Hg2Al5In3Sb8Te2 (Pm)

This crystal was derived from CdIn4Sb4S (R3m; itself a constructed crystal) by replacing Cd by Hg, then replacing S by Te, then replacing 62.5% of the In by Al in an ordered pattern.

Structure relaxed by r2SCAN in the program VASP. Also run on that structure: the hybrid HSE06 (VASP). Relaxed separately: PBEsol (VASP).

Computing times, on virtual CPUs of a shared Intel Xeon server
Method | k-points | One run
r2SCAN (VASP) | 5×3×1 | not given
r2SCAN (GPAW) | 5×3×1 | 41 min on 8 CPUs
PBEsol (VASP) | 5×3×1 | not given
SCAN (GPAW) | 5×3×1 | 55 min on 8 CPUs
sX-LDA (VASP) | 3×2×1 | not given
HSE06 (VASP) | 3×2×1 | not given
One run is the wall time to compute the 20-atom cell from scratch, at fixed geometry with those k-points, plus any analysis of its bands, orbitals and charges, which differs between methods.

Spin-orbit coupling is left out of the properties listed below, though the crystal holds Hg, Sb and Te.

The crystal is monoclinic (Pm). Its primitive cell in fractional coordinates:
a, b, c = 4.502, 7.774, 18.594 Å; α, β, γ = 97.96°, 90°, 90°
Te 0.5 0.8488 0.0425
Te 0 0.3501 0.0501
Hg 0 0.9947 0.9774
Hg 0.5 0.4916 0.9814
Al 0 0.1947 0.5914
Al 0 0.3989 0.1929
Al 0.5 0.0977 0.7862
Al 0 0.5931 0.7883
Al 0 0.7974 0.3928
In 0.5 0.6989 0.5923
In 0.5 0.8975 0.1948
In 0.5 0.2977 0.3923
Sb 0 0.1368 0.4453
Sb 0.5 0.6585 0.4392
Sb 0.5 0.0594 0.6408
Sb 0 0.5342 0.6426
Sb 0 0.7372 0.2469
Sb 0.5 0.2583 0.2387
Sb 0 0.9437 0.8285
Sb 0.5 0.4433 0.8329

Property | Method and value
Band gap (eV) | r2SCAN gives 0.79, HSE06 gives 1.10, PBEsol gives 0.39
Formation energy (eV/atom) | r2SCAN gives −0.235, PBEsol gives −0.101
Volume per atom (Å³) | r2SCAN gives 32.23, PBEsol gives 31.79
Harmonic-mean electron mass (m_e) | r2SCAN gives 0.061, PBEsol gives 0.034

In r2SCAN the gap is direct in this ordered cell; the valence edge is mainly Sb p and Te p.

At 0 K, the machine-learned potential PET-OMAD-S finds no imaginary vibration in a supercell of 40 atoms. Its r2SCAN energy of mixing from HgIn4Sb4Te and HgAl4Sb4Te in the R3m structure is +5 meV/atom.